Crystal record: ZrAg3S4 (P-43m)

The starting structure is a guess, made by putting other elements into a known structure and scaling its cell.

How was it computed?
VASP relaxed the cell in r2SCAN, with PBE PAW potentials (S, Zr_sv, Ag), a 500 eV cutoff, Gaussian smearing of 0.1 eV. That geometry also served for the hybrid HSE06 (VASP). A copy was also relaxed with PBEsol (VASP) and the machine-learned potential PET-OMat-S.

Computing times, on virtual CPUs of a shared Intel Xeon server
Method | k-points | One run
r2SCAN (VASP) | 6×6×6 | not given
r2SCAN (GPAW) | 6×6×6 | 5.4 min on 8 CPUs
PBEsol (VASP) | 6×6×6 | not given
MS2 (VASP) | 6×6×6 | not given
OFR2 (VASP) | 6×6×6 | not given
HSE06 (VASP) | 6×6×6 | not given
PET-OMat-S | n/a | under 1 s on 1 CPU
One run is the wall time to compute the 8-atom cell from scratch, at fixed geometry with those k-points, plus any analysis of its bands, orbitals and charges, which differs between methods. HSE06 (VASP) takes its exact exchange from every second k-point along each axis.

The formation energy's elemental references include the S8 molecule. HSE06 tends to make a metal's bands too wide and its moments too large, so a GGA is often nearer to measurement. The density of states is a broadened average over interpolated bands, and can be 20% or more from the value at the Fermi level itself.

Where are the atoms?
The crystal is cubic (P-43m). Its primitive cell in fractional coordinates:
a, b, c = 6.097, 6.097, 6.097 Å; α, β, γ = 90°, 90°, 90°
S 0.2711 0.2711 0.2711
S 0.2711 0.7289 0.7289
S 0.7289 0.7289 0.2711
S 0.7289 0.2711 0.7289
Zr 0.5 0.5 0.5
Ag 0 0.5 0.5
Ag 0.5 0 0.5
Ag 0.5 0.5 0

What is known of its stability?
At 0 K, PBEsol finds no imaginary vibration at the zone centre.

What does the calculation predict?
Property | r2SCAN | HSE06 | PBEsol | PET-OMat-S
Formation energy (eV/atom) | −0.602 | n/a | −0.502 | −0.542
Volume per atom (Å³) | 28.33 | n/a | 26.86 | 28.80
Bulk modulus (GPa) | 25 | n/a | 27 | 20
Density of states at E_F (states/eV per atom) | 0.82 | 0.54 | 0.90 | n/a
Shear modulus (GPa) | 9 | n/a | 10 | 16
Debye temperature from elasticity (K) | 167 | n/a | 174 | 218
Highest phonon at Γ (cm⁻¹) | n/a | n/a | 377 | 368

It has no band gap in r2SCAN, and the states at the Fermi level are mainly S p and Ag d. It has none in HSE06 either.